Relaxed point defects in SrZrGe2O7 (P21/c)

Each is one defect in a periodic cell, named by the atoms that it adds and removes. Nearby atoms may have rearranged, and its site needn't be the most stable one. Unless it was free, the lattice is the bulk crystal's, which may come from another functional.

One interstitial Sr atom (Ge16O56Sr9Zr8, charge +2), relaxed in r2SCAN:
89
Lattice="-4.1658 0 -9.7677 7.9928 -8.0478 0.0405 -7.9928 -8.0478 -0.0405" pbc="T T T"
Ge -1.986 -10.477 -9.354
Ge -5.009 -10.128 -9.331
Ge -1.632 -2.465 -9.322
Ge -4.706 -2.032 -9.339
O -3.321 -3.068 -9.048
O -3.578 -11.143 -8.928
O -1.678 -8.779 -8.91
O -6.483 -10.858 -8.771
O -9.571 -8.821 -8.822
O -6.2 -2.794 -8.757
O -7.013 -5.669 -8.46
O -3.121 -14.25 -8.353
O -4.763 -8.635 -8.415
O 3.345 -8.598 -8.362
O -3.235 -6.161 -8.433
O 0.949 -5.744 -8.406
O -0.904 -11.408 -8.327
O -0.989 -3.546 -8.12
Sr -7.246 -8.242 -7.867
Sr 0.792 -8.231 -7.757
Zr -3.042 -7.965 -7.404
Zr -10.96 -8.005 -7.341
Zr 0.804 -11.975 -7.249
Zr 0.8 -3.976 -7.219
Sr -2.968 -4.272 -6.788
Sr -2.966 -12.291 -6.727
O -9.211 -7.451 -6.458
O -1.243 -7.445 -6.516
O -5.451 -12.668 -6.271
O -7.052 -10.212 -6.244
O 0.942 -10.185 -6.209
O -3.163 -9.719 -6.199
O -5.49 -4.578 -6.214
O -3.148 -1.716 -6.084
O -3.839 -6.837 -5.915
O -0.588 -12.764 -5.839
O 4.094 -6.951 -5.804
O -0.593 -4.743 -5.708
O 1.18 -7.057 -5.572
O -6.78 -7.042 -5.635
Ge -0.503 -6.473 -5.271
Ge -8.429 -6.395 -5.319
Ge -5.303 -6.105 -5.329
Ge 2.662 -6.106 -5.282
Ge -6.787 -9.996 -4.539
Ge 1.163 -10.028 -4.485
Ge -3.635 -9.694 -4.513
Ge 4.326 -9.678 -4.376
O -5.304 -9.069 -4.217
O 2.641 -9.088 -4.117
O -3.519 -11.397 -3.983
O -8.2 -9.175 -3.897
O -0.233 -9.248 -3.804
O -3.568 -3.279 -3.744
O -0.905 -14.4 -3.584
O 1.277 -11.587 -3.638
O -0.978 -6.447 -3.585
O -5.111 -5.996 -3.587
O 2.824 -5.866 -3.566
O 1.362 -3.424 -3.535
O -2.901 -8.705 -3.278
O 5.079 -8.731 -3.08
Sr -1.034 -3.987 -3.099
Sr -1.198 -11.891 -2.892
Zr -5.139 -4.245 -2.586
Zr -4.935 -12.154 -2.528
Zr -8.996 -8.069 -2.462
Zr -1.148 -8.172 -2.357
Sr 2.877 -7.655 -1.977
Sr -4.901 -7.936 -1.915
O -3.214 -12.917 -1.638
O -3.269 -4.529 -1.503
O -5.005 -10.453 -1.286
O 2.504 -10.489 -1.327
O -0.982 -9.961 -1.293
O -7.383 -7.556 -1.295
O 0.497 -7.46 -1.282
O -0.82 -1.884 -1.319
O 2.086 -5.202 -1.074
O 2.092 -13.308 -1.013
Sr 4.829 -10.195 -0.974
O -2.596 -7.331 -0.937
O 5.462 -7.546 -0.775
O -0.78 -13.237 -0.681
O -0.808 -5.021 -0.749
Ge 0.67 -5.946 -0.372
Ge -2.468 -5.65 -0.401
Ge 0.725 -14.115 -0.29
Ge 5.544 -5.804 -0.33

One interstitial Zr atom (Ge16O56Sr8Zr9, charge +4), loosely relaxed in r2SCAN:
89
Lattice="-4.1658 0 -9.7677 7.9928 -8.0478 0.0405 -7.9928 -8.0478 -0.0405" pbc="T T T"
Ge -4.871 -2.173 -9.452
Ge -1.847 -10.764 -9.38
Ge -4.954 -10.189 -9.422
Ge -1.733 -2.428 -9.423
O -3.389 -3.096 -9.159
O -9.62 -8.76 -8.961
O -3.528 -11.091 -8.838
O -6.447 -10.842 -8.827
O -6.217 -3.054 -8.743
O -7.028 -5.796 -8.558
O -3.243 -14.233 -8.487
O -4.823 -8.655 -8.483
O 3.323 -8.729 -8.473
O -3.233 -6.147 -8.488
O 0.938 -5.581 -8.525
O -1.694 -9.074 -8.42
Sr 1.078 -7.958 -8.156
O -1.022 -3.378 -8.147
O -1.005 -11.392 -7.892
Sr -7.33 -8.304 -7.849
Zr -11.009 -7.983 -7.502
Zr -3.308 -7.846 -7.493
Zr -7.03 -4.177 -7.329
Zr 0.738 -3.917 -7.259
Sr -3.004 -4.125 -6.824
Sr -3.195 -12.563 -6.718
O -9.308 -7.226 -6.576
Zr -1.084 -9.746 -6.475
O -1.298 -7.681 -6.468
O 0.933 -10.205 -6.295
O -5.633 -12.722 -6.22
O -7.069 -10.191 -6.239
O -3.134 -1.626 -6.187
O -3.079 -9.766 -6.067
O -5.436 -4.582 -6.132
O 3.954 -6.943 -5.975
O -3.974 -6.925 -5.859
O -0.728 -4.851 -5.896
O -0.562 -12.616 -5.721
O 1.089 -7.144 -5.693
O -6.851 -6.913 -5.634
Ge -0.547 -6.502 -5.327
Ge -8.525 -6.321 -5.3
Ge 2.543 -6.191 -5.272
Ge -5.349 -6.08 -5.153
Ge -6.869 -9.994 -4.518
Ge 1.23 -10.022 -4.515
Ge 4.374 -9.542 -4.471
Ge -3.761 -9.776 -4.404
O -0.453 -9.418 -4.257
O -5.37 -9.042 -4.228
O 2.637 -9 -4.216
O -3.661 -11.504 -4.103
O -8.242 -9.125 -3.9
O -3.554 -3.177 -3.905
O -1.021 -14.353 -3.59
O -0.979 -6.523 -3.639
O 2.722 -5.976 -3.557
O 1.263 -3.446 -3.553
O 1.374 -11.447 -3.523
O -5.137 -5.848 -3.432
O 5.094 -8.506 -3.273
O -2.903 -8.848 -3.216
Sr -1.183 -11.884 -3.027
Sr -1.2 -3.803 -3.001
Zr 2.962 -4.169 -2.54
Zr -4.888 -3.987 -2.508
Zr -1.133 -8.193 -2.395
Zr 6.908 -8.044 -2.339
Sr -4.915 -7.937 -1.877
Sr 3.132 -7.802 -1.906
O -3.196 -12.644 -1.739
O -3.204 -4.689 -1.603
O -7.332 -7.206 -1.467
O -5.146 -10.454 -1.396
O -0.783 -9.969 -1.394
O -1.011 -1.838 -1.367
O 0.572 -7.523 -1.339
O 2.98 -10.28 -1.159
O -2.468 -7.403 -1.008
O 2.263 -5.305 -1.002
O 5.521 -7.26 -0.852
O -0.721 -5.048 -0.793
O -0.764 -12.918 -0.724
O 2.072 -12.649 -0.708
Ge -2.428 -13.562 -0.486
Ge 0.758 -5.987 -0.475
Ge -2.361 -5.713 -0.479
Ge 0.747 -13.813 -0.401

One interstitial Zr atom (Ge16O56Sr8Zr9, charge +3, atomic moments summing to 0.7 μB), loosely relaxed in r2SCAN:
89
Lattice="-4.1658 0 -9.7677 7.9928 -8.0478 0.0405 -7.9928 -8.0478 -0.0405" pbc="T T T"
Ge -4.919 -10.166 -9.45
Ge -1.755 -2.419 -9.427
Ge -4.899 -2.167 -9.444
Ge -1.779 -10.422 -9.237
O -3.41 -3.082 -9.139
O -3.433 -11.058 -8.986
O -9.638 -8.757 -8.963
O -6.36 -10.902 -8.827
O -6.29 -2.979 -8.745
O -3.281 -14.259 -8.468
O -1.663 -8.802 -8.454
O 3.29 -8.719 -8.469
O -4.826 -8.622 -8.538
O -3.216 -6.106 -8.493
O -7.046 -5.759 -8.545
O 0.918 -5.609 -8.536
O -1.013 -3.373 -8.168
Sr 0.994 -8.023 -8.135
Sr -7.331 -8.299 -7.886
O -1.023 -11.21 -7.798
Zr -11.033 -8.004 -7.484
Zr -3.33 -7.814 -7.472
Zr -7.103 -4.114 -7.321
Zr 0.75 -3.918 -7.284
Sr -3.155 -12.472 -6.782
Sr -3.018 -4.153 -6.812
O -9.292 -7.366 -6.559
O -5.6 -12.702 -6.258
O -7.051 -10.186 -6.273
O -1.431 -7.582 -6.259
O 0.976 -10.244 -6.194
O -3.248 -9.673 -6.235
Zr -1.043 -9.615 -6.229
O -3.181 -1.664 -6.195
O -5.509 -4.535 -6.137
O 3.992 -6.924 -5.954
O -3.992 -6.797 -5.911
O -0.704 -4.773 -5.851
O -0.595 -12.736 -5.776
O 1.083 -7.09 -5.703
O -6.84 -6.97 -5.631
Ge -8.527 -6.411 -5.31
Ge -0.528 -6.416 -5.259
Ge 2.568 -6.161 -5.3
Ge -5.388 -6.038 -5.181
Ge -6.849 -10.004 -4.548
Ge -3.731 -9.739 -4.508
Ge 4.372 -9.632 -4.463
Ge 1.28 -10.063 -4.434
O -5.361 -9.058 -4.228
O 2.67 -9.02 -4.174
O -3.638 -11.459 -4.127
O -0.338 -9.327 -4.133
O -8.253 -9.188 -3.92
O -3.573 -3.266 -3.931
O -1 -14.413 -3.589
O -0.903 -6.432 -3.556
O 2.75 -5.952 -3.583
O 1.288 -3.459 -3.585
O -5.127 -5.87 -3.472
O 1.356 -11.479 -3.429
O -2.877 -8.766 -3.329
O 5.092 -8.582 -3.277
Sr -1.193 -11.916 -3.057
Sr -1.191 -3.81 -3.009
Zr 2.986 -4.14 -2.564
Zr -1.132 -8.166 -2.39
Zr 6.888 -8.119 -2.351
Zr -4.912 -4.072 -2.417
Sr -4.924 -7.906 -1.93
Sr 3.141 -7.778 -1.942
O -3.181 -12.674 -1.747
O -3.146 -4.652 -1.602
O -5.14 -10.452 -1.394
O -0.853 -9.966 -1.419
O -7.393 -7.42 -1.424
O -1.036 -1.894 -1.368
O 0.591 -7.542 -1.322
O 2.97 -10.337 -1.102
O -2.494 -7.392 -0.999
O 2.251 -5.289 -1.05
O 2.159 -13.115 -0.893
O 5.489 -7.304 -0.864
O -0.74 -13.018 -0.756
O -0.713 -5.057 -0.772
Ge -2.422 -13.608 -0.493
Ge 0.771 -5.991 -0.475
Ge -2.363 -5.702 -0.461
Ge 0.723 -13.991 -0.418

One interstitial Ge atom (Ge17O56Sr8Zr8, charge +4), loosely relaxed in r2SCAN:
89
Lattice="-4.1658 0 -9.7677 7.9928 -8.0478 0.0405 -7.9928 -8.0478 -0.0405" pbc="T T T"
Ge -4.905 -2.033 -9.508
Ge -1.705 -10.633 -9.365
Ge -4.813 -10.216 -9.36
Ge -1.77 -2.403 -9.403
O -3.364 -11.201 -8.982
O -3.46 -2.952 -9.042
O -9.696 -8.743 -8.893
O -6.342 -2.803 -8.823
O -1.501 -9.004 -8.717
O -6.212 -10.971 -8.635
O -4.62 -8.692 -8.468
O 3.215 -8.58 -8.489
O -3.014 -6.207 -8.476
O -7.41 -5.819 -8.538
O -2.769 -14.127 -8.395
O 0.91 -5.677 -8.405
O -0.982 -11.836 -8.193
O -0.98 -3.38 -8.186
Sr -7.127 -8.509 -8.035
Ge -1.087 -13.715 -7.778
Sr 0.75 -8.151 -7.841
Zr -2.948 -7.99 -7.416
Zr -3.152 -0.115 -7.392
Zr 1.036 -11.813 -7.164
Zr 0.721 -3.96 -7.169
O -9.186 -7.3 -6.785
Sr -2.907 -4.305 -6.818
Sr -3.375 -12.014 -6.527
O -1.211 -7.466 -6.467
O -5.43 -4.632 -6.305
O -7.154 -10.169 -6.228
O 0.953 -10.13 -6.17
O -0.576 -13.064 -6.113
O -5.629 -12.694 -6.11
O -3.182 -9.636 -6.132
O -3.142 -1.683 -6.136
O 3.998 -6.904 -6.025
O -6.709 -7.055 -5.896
O -3.773 -6.816 -5.932
O -0.634 -4.775 -5.716
O 1.157 -7.133 -5.47
Ge -5.267 -6.167 -5.352
Ge -8.347 -6.796 -5.215
Ge -0.514 -6.484 -5.207
Ge 2.622 -6.172 -5.196
Ge -6.854 -9.771 -4.561
Ge -3.667 -9.551 -4.451
Ge 1.158 -9.953 -4.418
Ge 4.342 -9.718 -4.405
O -5.331 -8.893 -4.258
O -8.13 -8.544 -4.197
O 2.68 -9.073 -4.114
O -3.626 -11.291 -4.023
O -3.537 -3.371 -3.982
O -0.318 -9.257 -3.842
O -1.029 -14.284 -3.653
O 1.309 -11.523 -3.622
O -5.267 -5.934 -3.625
O -0.96 -6.435 -3.51
O 2.937 -5.888 -3.503
O 1.222 -3.147 -3.486
O 5.148 -8.682 -3.262
O -2.914 -8.63 -3.192
Sr -1.143 -3.954 -2.958
Sr -1.246 -11.819 -2.947
Zr -5.034 -12.069 -2.556
Zr -4.985 -4.142 -2.623
Zr -1.104 -8.177 -2.312
Zr 6.807 -7.976 -2.294
Sr -4.96 -7.852 -1.918
Sr 3.079 -7.87 -1.865
O -3.218 -4.788 -1.704
O -3.249 -12.586 -1.562
O -0.926 -1.806 -1.467
O 2.886 -10.504 -1.286
O -5.087 -10.332 -1.34
O -0.875 -9.99 -1.303
O 0.593 -7.453 -1.305
O -7.473 -7.399 -1.263
O 1.867 -4.932 -1.127
O 2.238 -13.239 -0.975
O 5.436 -7.223 -0.924
O -2.546 -7.489 -0.8
O -0.747 -13.027 -0.576
Ge -2.526 -5.767 -0.461
O -0.884 -5.085 -0.468
Ge 0.765 -13.927 -0.379
Ge -2.475 -13.583 -0.359
Ge 0.686 -5.959 -0.366

One interstitial Ge atom (Ge17O56Sr8Zr8, charge +2), loosely relaxed in r2SCAN:
89
Lattice="-4.1658 0 -9.7677 7.9928 -8.0478 0.0405 -7.9928 -8.0478 -0.0405" pbc="T T T"
Ge -1.771 -10.544 -9.371
Ge -1.795 -2.403 -9.36
Ge -4.941 -1.973 -9.397
Ge -4.897 -10.138 -9.34
Ge -9.147 -5.629 -9.147
O -3.428 -11.102 -8.956
O -3.49 -2.952 -9.03
O -9.636 -8.748 -8.884
O -6.346 -10.882 -8.718
O -1.55 -8.948 -8.674
O 1.612 -10.73 -8.643
O -2.995 -14.145 -8.513
O 3.283 -8.488 -8.47
O -3.145 -6.207 -8.456
O -0.99 -11.887 -8.407
O -4.702 -8.638 -8.42
O 0.868 -5.676 -8.426
O -6.614 -5.588 -8.389
O -1.035 -3.415 -8.158
Sr -7.181 -8.259 -7.864
Sr 0.75 -8.203 -7.799
Zr -11.029 -8.031 -7.387
Zr -3.027 -7.975 -7.356
Zr 0.966 -11.952 -7.152
Zr 0.74 -3.919 -7.226
Sr -2.974 -4.293 -6.825
Sr -3.11 -12.188 -6.615
O -9.251 -7.313 -6.589
O -1.274 -7.403 -6.453
O -5.547 -12.631 -6.224
O -7.069 -10.163 -6.235
O 0.921 -10.162 -6.172
O -3.21 -1.685 -6.191
O -3.188 -9.7 -6.143
O -5.451 -4.527 -6.065
O 4.021 -6.845 -5.99
O -3.921 -6.853 -5.912
O -0.582 -12.712 -5.846
O -0.642 -4.703 -5.728
O -6.821 -6.986 -5.598
O 1.145 -7.037 -5.533
Ge -8.489 -6.357 -5.325
Ge 2.618 -6.085 -5.259
Ge -0.523 -6.41 -5.229
Ge -5.324 -6.099 -5.215
Ge -6.827 -9.995 -4.516
Ge -3.669 -9.658 -4.46
Ge 4.305 -9.684 -4.465
Ge 1.145 -10.032 -4.442
O -5.347 -9.052 -4.172
O 2.635 -9.098 -4.145
O -3.566 -11.385 -4.019
O -8.256 -9.208 -3.889
O -3.516 -3.316 -3.934
O -0.306 -9.303 -3.824
O -0.996 -14.382 -3.606
O 2.925 -5.912 -3.553
O 1.32 -3.454 -3.555
O 1.352 -11.542 -3.529
O -0.976 -6.409 -3.536
O -5.098 -5.933 -3.484
O 5.058 -8.615 -3.319
O -2.91 -8.7 -3.214
Sr -1.13 -3.825 -2.984
Sr -1.202 -11.829 -2.939
Zr -4.907 -4.087 -2.571
Zr -4.977 -12.159 -2.545
Zr 6.807 -8.117 -2.397
Zr -1.096 -8.163 -2.343
Sr -4.884 -7.937 -1.885
Sr 3.087 -7.847 -1.925
O -3.191 -12.594 -1.612
O -7.442 -7.478 -1.409
O -3.268 -4.71 -1.439
O -5.198 -10.427 -1.33
O 2.855 -10.442 -1.283
O -0.912 -9.959 -1.295
O 0.627 -7.537 -1.314
O -1.054 -1.844 -1.346
O 2.255 -5.276 -1.027
O 2.017 -13.146 -0.949
O 5.414 -7.303 -0.916
O -2.448 -7.389 -0.832
O -0.641 -5.049 -0.813
O -0.851 -13.055 -0.631
Ge 0.557 -14.058 -0.44
Ge -2.554 -13.664 -0.396
Ge 0.81 -6.025 -0.409
Ge -2.256 -5.687 -0.375

One interstitial Ge atom (Ge17O56Sr8Zr8, charge +3, atomic moments summing to 0.8 μB), loosely relaxed in r2SCAN:
89
Lattice="-4.1658 0 -9.7677 7.9928 -8.0478 0.0405 -7.9928 -8.0478 -0.0405" pbc="T T T"
Ge -1.814 -10.492 -9.394
Ge -1.767 -2.395 -9.36
Ge -4.913 -1.977 -9.402
Ge -4.911 -10.13 -9.337
O -3.44 -11.095 -8.954
Ge -9.13 -5.505 -9.034
O -3.458 -2.938 -9.025
O -9.62 -8.73 -8.896
O -6.354 -10.879 -8.712
O -1.554 -8.901 -8.714
O -6.318 -2.752 -8.676
O -2.922 -14.124 -8.486
O 3.291 -8.485 -8.477
O -7.121 -5.622 -8.543
O -1.015 -11.809 -8.385
O -4.711 -8.631 -8.414
O -3.18 -6.192 -8.421
O 0.908 -5.675 -8.428
O -1.016 -3.395 -8.141
Sr -7.21 -8.36 -7.844
Sr 0.76 -8.162 -7.816
Zr -11.026 -8.051 -7.379
Zr -3.028 -7.97 -7.345
Zr 0.748 -3.941 -7.212
Zr 0.948 -11.881 -7.108
Sr -2.95 -4.274 -6.811
Sr -3.149 -12.163 -6.567
O -9.246 -7.295 -6.624
O -1.267 -7.395 -6.459
O -5.55 -12.654 -6.201
O -7.051 -10.197 -6.215
O 0.917 -10.124 -6.167
O -5.47 -4.621 -6.202
O -3.197 -1.684 -6.182
O -3.177 -9.696 -6.141
O 4.009 -6.871 -5.999
O -0.589 -12.718 -5.867
O -3.901 -6.88 -5.869
O -0.634 -4.709 -5.717
O -6.83 -7.014 -5.636
O 1.139 -7.054 -5.51
Ge -8.487 -6.363 -5.34
Ge -0.527 -6.416 -5.216
Ge -5.336 -6.14 -5.238
Ge 2.619 -6.11 -5.24
Ge -6.815 -10.009 -4.5
Ge 4.309 -9.669 -4.459
Ge -3.663 -9.649 -4.458
Ge 1.148 -9.993 -4.429
O -5.343 -9.045 -4.179
O 2.641 -9.072 -4.14
O -3.563 -11.376 -4.014
O -3.534 -3.32 -3.975
O -8.253 -9.227 -3.887
O -0.323 -9.303 -3.832
O -0.977 -14.393 -3.618
O 1.358 -11.537 -3.582
O -0.977 -6.405 -3.519
O -5.16 -5.917 -3.509
O 2.951 -5.921 -3.541
O 1.34 -3.46 -3.53
O 5.064 -8.623 -3.299
O -2.908 -8.689 -3.215
Sr -1.2 -11.832 -2.951
Sr -1.117 -3.813 -2.987
Zr -4.907 -4.078 -2.62
Zr -4.956 -12.167 -2.53
Zr 6.821 -8.121 -2.397
Zr -1.096 -8.172 -2.346
Sr -4.895 -7.949 -1.904
Sr 3.098 -7.825 -1.904
O -3.16 -12.611 -1.604
O -3.243 -4.691 -1.537
O -7.412 -7.49 -1.403
O 2.816 -10.466 -1.303
O -5.159 -10.428 -1.326
O -0.902 -9.962 -1.296
O 0.604 -7.515 -1.297
O -1.046 -1.848 -1.344
O 2.233 -5.262 -1.011
O 2.154 -13.233 -0.901
O 5.448 -7.308 -0.905
O -2.482 -7.405 -0.847
O -0.677 -5.031 -0.701
O -0.782 -13.068 -0.626
Ge -2.3 -5.699 -0.469
Ge 0.617 -14.083 -0.429
Ge -2.498 -13.668 -0.394
Ge 0.8 -6.017 -0.376

One interstitial Ge atom (Ge17O56Sr8Zr8, charge +1, atomic moments summing to 0.7 μB), loosely relaxed in r2SCAN:
89
Lattice="-4.1658 0 -9.7677 7.9928 -8.0478 0.0405 -7.9928 -8.0478 -0.0405" pbc="T T T"
Ge -1.788 -2.422 -9.357
Ge -4.944 -2.022 -9.38
Ge -1.535 -10.404 -9.296
Ge -4.79 -10.142 -9.339
Ge -9.138 -5.791 -9.079
O -3.476 -2.979 -9.017
O -3.271 -10.997 -8.946
O -1.668 -8.591 -8.907
O -9.642 -8.786 -8.831
O -6.206 -10.951 -8.687
O -6.377 -2.756 -8.691
O -3.05 -14.206 -8.532
O -4.731 -8.617 -8.43
O 3.264 -8.545 -8.432
O -3.234 -6.126 -8.439
O 0.9 -5.684 -8.435
O -6.607 -5.64 -8.389
O -0.995 -12.183 -8.253
O -0.996 -3.437 -8.179
Sr -7.166 -8.254 -7.869
Sr 0.701 -8.204 -7.835
Zr -11.051 -8.043 -7.377
Zr -3.042 -7.933 -7.413
Zr 0.905 -11.988 -7.162
Zr 0.777 -3.926 -7.238
Sr -2.98 -4.272 -6.791
Sr -3.081 -12.175 -6.672
O -9.268 -7.191 -6.637
O -1.283 -7.398 -6.463
O -5.531 -12.64 -6.206
O -7.078 -10.165 -6.244
O 0.892 -10.17 -6.201
O -3.175 -9.674 -6.174
O -3.17 -1.681 -6.157
O -5.476 -4.532 -6.082
O 4.014 -6.869 -5.962
O -3.925 -6.838 -5.909
O -0.628 -4.703 -5.736
O -0.559 -12.644 -5.648
O -6.841 -6.979 -5.601
O 1.14 -7.034 -5.547
Ge -8.499 -6.329 -5.298
Ge -0.53 -6.412 -5.238
Ge -5.334 -6.088 -5.216
Ge 2.618 -6.094 -5.239
Ge -6.833 -10.001 -4.523
Ge 1.136 -10.044 -4.471
Ge -3.664 -9.644 -4.492
Ge 4.287 -9.706 -4.442
O -5.351 -9.052 -4.195
O 2.621 -9.093 -4.183
O -3.574 -11.368 -4.029
O -3.539 -3.347 -3.951
O -8.274 -9.239 -3.892
O -0.298 -9.291 -3.835
O -1.027 -14.435 -3.585
O 1.321 -3.455 -3.555
O 1.343 -11.535 -3.535
O -0.991 -6.405 -3.548
O -5.127 -5.927 -3.487
O 2.906 -5.917 -3.528
O 5.034 -8.661 -3.271
O -2.912 -8.695 -3.234
Sr -1.193 -11.829 -2.975
Sr -1.158 -3.835 -2.991
Zr -4.971 -12.151 -2.548
Zr -4.937 -4.067 -2.52
Zr 6.794 -8.15 -2.384
Zr -1.096 -8.166 -2.346
Sr -4.875 -7.908 -1.907
Sr 3.049 -7.88 -1.867
O -3.187 -12.597 -1.614
O -3.255 -4.693 -1.46
O -7.447 -7.515 -1.415
O -5.186 -10.411 -1.327
O 2.817 -10.414 -1.329
O -0.901 -9.952 -1.288
O 0.594 -7.471 -1.335
O -1.042 -1.871 -1.329
O 2.227 -5.214 -1.007
O 2.05 -13.206 -0.95
O -2.448 -7.381 -0.864
O 5.425 -7.308 -0.908
O -0.668 -5.015 -0.816
O -0.827 -13.056 -0.669
Ge 0.572 -14.076 -0.472
Ge -2.526 -13.663 -0.407
Ge 0.784 -5.977 -0.402
Ge -2.276 -5.681 -0.38

O in place of one Sr atom (Ge16O57Sr7Zr8, charge -2), loosely relaxed in r2SCAN:
88
Lattice="-4.1658 0 -9.7677 7.9928 -8.0478 0.0405 -7.9928 -8.0478 -0.0405" pbc="T T T"
Ge -1.792 -10.35 -9.362
Ge -4.909 -10.104 -9.411
Ge -1.714 -2.407 -9.407
Ge -4.921 -2.173 -9.403
O -3.423 -11.04 -9.233
O -3.38 -3.03 -9.14
O -9.625 -8.745 -8.975
O -1.721 -8.619 -8.913
O -6.347 -10.868 -8.769
O -6.161 -3.177 -8.746
O -3.237 -14.348 -8.47
O 3.175 -8.71 -8.454
O -4.767 -8.601 -8.478
O -3.279 -6.129 -8.46
O -7.139 -5.721 -8.468
O 0.936 -5.695 -8.435
O -0.819 -11.154 -8.186
O -0.983 -3.411 -8.179
Sr -7.265 -8.257 -7.936
Sr 0.682 -8.238 -7.835
Zr -11.106 -8.014 -7.485
Zr -3.095 -7.931 -7.376
Zr -7.176 -11.966 -7.279
Zr 0.692 -11.986 -7.191
Sr -3.045 -4.233 -6.844
O -9.293 -7.779 -6.476
O -1.296 -7.337 -6.515
O 1.083 -10.098 -6.256
O -1.011 -13.141 -6.166
O -5.614 -12.652 -6.194
O -7.055 -10.16 -6.243
O -3.229 -9.562 -6.167
O -5.504 -4.541 -6.235
O -3.279 -1.768 -6.236
O 3.918 -7.139 -5.906
O -3.988 -6.798 -5.94
O -0.656 -4.662 -5.779
O -6.889 -6.983 -5.663
O 1.137 -7.017 -5.555
Ge -8.628 -6.662 -5.33
Ge -0.516 -6.368 -5.283
Ge 2.672 -6.096 -5.298
Ge -5.415 -6.019 -5.288
O -0.184 -12.275 -5.245
Ge -6.831 -10.005 -4.519
Ge 1.145 -9.959 -4.516
Ge 4.275 -9.667 -4.507
Ge -3.685 -9.637 -4.503
O -5.372 -9.044 -4.182
O 2.63 -9.04 -4.121
O -3.59 -3.31 -3.969
O -3.569 -11.274 -3.857
O -8.231 -9.171 -3.887
O -0.282 -9.161 -3.892
O -1.07 -14.463 -3.622
O -1.006 -6.339 -3.597
O -5.196 -5.865 -3.562
O 2.939 -5.903 -3.577
O 1.328 -11.386 -3.472
O 1.289 -3.449 -3.531
O 5.084 -8.676 -3.304
O -2.955 -8.567 -3.316
Sr -1.223 -11.863 -2.978
Sr -1.234 -3.834 -3.014
Zr -4.962 -12.16 -2.565
Zr -4.99 -4.049 -2.5
Zr -1.177 -8.102 -2.402
Zr 6.826 -8.155 -2.319
Sr -4.933 -7.814 -1.93
Sr 3.058 -7.836 -1.918
O -3.215 -12.717 -1.602
O -3.207 -4.609 -1.6
O -5.095 -10.408 -1.372
O -1.081 -9.889 -1.356
O -7.455 -7.456 -1.419
O 0.552 -7.488 -1.361
O 2.916 -10.351 -1.275
O -1.052 -1.918 -1.347
O 2.135 -5.223 -1.062
O 2.137 -13.237 -1.013
O 5.416 -7.369 -0.871
O -2.559 -7.298 -0.922
O -0.767 -5.057 -0.782
O -0.777 -13.111 -0.737
Ge 0.715 -14.027 -0.384
Ge -2.444 -13.712 -0.397
Ge 0.708 -5.993 -0.418
Ge -2.447 -5.594 -0.367

O in place of one Sr atom (Ge16O57Sr7Zr8, charge -1, atomic moments summing to 0.9 μB), loosely relaxed in r2SCAN:
88
Lattice="-4.1658 0 -9.7677 7.9928 -8.0478 0.0405 -7.9928 -8.0478 -0.0405" pbc="T T T"
Ge -4.873 -2.102 -9.463
Ge -1.814 -10.423 -9.368
Ge -4.918 -10.135 -9.386
Ge -1.722 -2.397 -9.39
O -3.449 -11.093 -9.213
O -3.396 -3.032 -9.15
O -9.626 -8.736 -8.96
O -1.7 -8.697 -8.899
O -6.365 -10.891 -8.753
O -6.24 -2.966 -8.84
O -4.757 -8.627 -8.463
O 3.237 -8.648 -8.503
O -3.301 -6.137 -8.475
O -7.047 -5.678 -8.516
O -3.193 -14.289 -8.419
O 0.903 -5.682 -8.388
O -0.883 -11.322 -8.221
O -1.01 -3.417 -8.166
Sr -7.254 -8.209 -8.01
Sr 0.725 -8.227 -7.839
Zr -11.072 -7.968 -7.451
Zr -3.068 -7.94 -7.398
Zr 0.762 -11.93 -7.309
Zr 0.781 -3.898 -7.2
Sr -3.054 -4.236 -6.841
O -1.263 -7.355 -6.556
O -9.253 -7.752 -6.461
O 1.096 -10.1 -6.265
O -7.139 -10.12 -6.233
O -3.205 -9.549 -6.164
O -5.579 -4.562 -6.212
O -3.27 -1.747 -6.233
O -0.572 -13.325 -6.082
O -5.655 -12.624 -6.144
O 3.895 -7.135 -5.88
O -3.867 -6.719 -5.936
O -6.758 -7.101 -5.727
O -0.686 -4.673 -5.748
O -0.586 -12.121 -5.456
O 1.132 -7.027 -5.54
Ge -0.531 -6.393 -5.292
Ge -5.358 -6.06 -5.309
Ge 2.65 -6.085 -5.279
Ge -8.423 -7.179 -5.051
Ge 1.152 -9.983 -4.523
Ge -6.817 -9.917 -4.536
Ge -3.653 -9.654 -4.502
Ge 4.282 -9.673 -4.503
O -5.328 -9.03 -4.198
O 2.634 -9.075 -4.083
O -8.106 -8.771 -4.015
O -3.611 -3.324 -3.991
O -3.587 -11.298 -3.867
O -0.291 -9.221 -3.893
O -1.032 -14.432 -3.567
O 1.276 -11.477 -3.568
O -1.016 -6.386 -3.604
O -5.226 -5.904 -3.574
O 2.883 -5.879 -3.552
O 1.198 -3.309 -3.483
O 5.155 -8.707 -3.313
O -2.942 -8.604 -3.29
Sr -1.276 -3.901 -3.06
Sr -1.242 -11.875 -2.937
Zr -5 -12.126 -2.561
Zr -5.027 -4.075 -2.535
Zr -1.162 -8.142 -2.4
Zr 6.761 -8.056 -2.177
Sr -4.951 -7.824 -1.926
Sr 3.011 -7.85 -1.907
O -3.237 -4.67 -1.662
O -3.249 -12.673 -1.581
O -5.109 -10.391 -1.357
O 0.549 -7.477 -1.361
O -0.961 -1.882 -1.436
O 2.866 -10.391 -1.295
O -1.065 -9.912 -1.335
O -7.481 -7.443 -1.339
O 2.127 -5.197 -1.054
O 2.093 -13.222 -1.034
O -2.558 -7.343 -0.915
O 5.354 -7.315 -0.835
O -0.777 -5.038 -0.819
O -0.816 -13.118 -0.702
Ge 0.696 -5.972 -0.43
Ge -2.443 -5.627 -0.434
Ge 0.701 -13.994 -0.328
Ge -2.5 -13.641 -0.345
